Relaxed point defects in Ca2Pt2Pb (C2/c)

Each is one defect in a periodic cell, named by the atoms that it adds and removes. Nearby atoms may have rearranged, and its site needn't be the most stable one. Unless it was free, the lattice is the bulk crystal's, which may come from another functional.

One Pt vacancy (Ca24Pb12Pt23), relaxed in r2SCAN:
59
Lattice="-10.0991 0 -0.0074 7.0828 8.4847 -8.0989 7.0828 -8.4847 -8.0989" pbc="T T T"
Ca 5.317 0.839 -15.009
Pb 3.578 -1.861 -14.175
Pb 8.592 0.924 -14.136
Ca 1.792 0.875 -13.356
Ca 6.906 -1.939 -13.336
Pt 4.455 -3.593 -12.189
Pt 9.581 -0.829 -12.199
Pt 1.733 -2.104 -12.089
Pt 6.625 0.842 -12.105
Pt 1.551 3.652 -12.113
Ca 9.298 1.949 -10.957
Ca 4.225 4.801 -10.955
Ca 9.316 -3.707 -10.918
Ca 4.283 -0.888 -10.902
Pb 7.579 -0.908 -10.165
Pb 2.6 1.888 -10.224
Pb 2.559 -3.82 -10.106
Pb 7.553 4.692 -10.141
Ca 0.826 -6.539 -9.32
Ca 5.893 -3.716 -9.282
Ca 0.845 -0.856 -9.339
Ca 5.904 1.937 -9.279
Ca 0.807 4.772 -9.337
Pt -1.604 0.774 -8.158
Pt 3.425 3.586 -8.197
Pt -1.62 6.413 -8.168
Pt 3.424 -7.708 -8.131
Pt -1.64 -4.898 -8.084
Pt 0.638 -3.602 -8.069
Pt 3.431 -2.064 -8.139
Pt 5.707 -0.789 -8.056
Pt 0.678 2.053 -8.13
Pt 0.643 7.715 -8.056
Pt 5.716 -6.432 -7.989
Pt 5.682 4.897 -8.046
Ca 3.26 -4.787 -6.882
Ca -1.83 -1.975 -6.873
Ca 3.241 0.888 -6.921
Ca -1.808 3.718 -6.884
Ca 3.246 6.519 -6.901
Pb 1.496 -1.83 -6.11
Pb -3.518 0.964 -6.083
Pb 1.515 3.772 -6.111
Pb -3.485 -4.799 -5.95
Ca -0.155 -4.765 -5.298
Ca -5.256 -1.958 -5.29
Ca -0.199 0.884 -5.274
Ca -5.247 3.694 -5.28
Pt 2.326 -3.537 -4.123
Pt -2.668 -0.756 -4.097
Pt 2.395 2.068 -4.102
Pt -0.407 -2.046 -4.016
Pt -5.437 0.771 -4.016
Pt -0.362 3.596 -3.987
Ca 2.214 -0.86 -2.841
Ca -2.812 1.954 -2.832
Pb -4.55 -0.951 -2.028
Pb 0.51 1.881 -2.001
Ca -1.212 -0.865 -1.205
